Relaxed structures from a DFT study of gaseous RuCl(OH); name: chloro(hydroxo)ruthenium

They can include metastable forms and fragments. An ion may have rearranged or come apart. Learned potentials proposed many of the starting structures.

The neutral form of RuCl(OH) (1 Cl, 1 H, 1 O and 1 Ru atoms, quintet), relaxed in ωB97X-D3(BJ):
4
pbc="F F F"
Ru 0.4 -0.194 -0.36
Cl 2.389 -0.959 -1.084
O -1.261 0.451 0.28
H -1.528 0.702 1.165

The cation of RuCl(OH) (1 Cl, 1 H, 1 O and 1 Ru atoms, charge +1, quartet), relaxed in ωB97X-D3(BJ):
4
pbc="F F F"
Ru 0.411 0.565 -0.749
Cl 1.835 -1 -0.549
O -1.026 0.548 0.305
H -1.22 -0.112 0.994

The anion of RuCl(OH) (1 Cl, 1 H, 1 O and 1 Ru atoms, charge -1, quartet), relaxed in ωB97X-D3(BJ):
4
pbc="F F F"
Ru 0.402 -0.09 -0.37
Cl 2.432 -0.912 -1.125
O -1.328 0.609 0.289
H -1.506 0.392 1.206
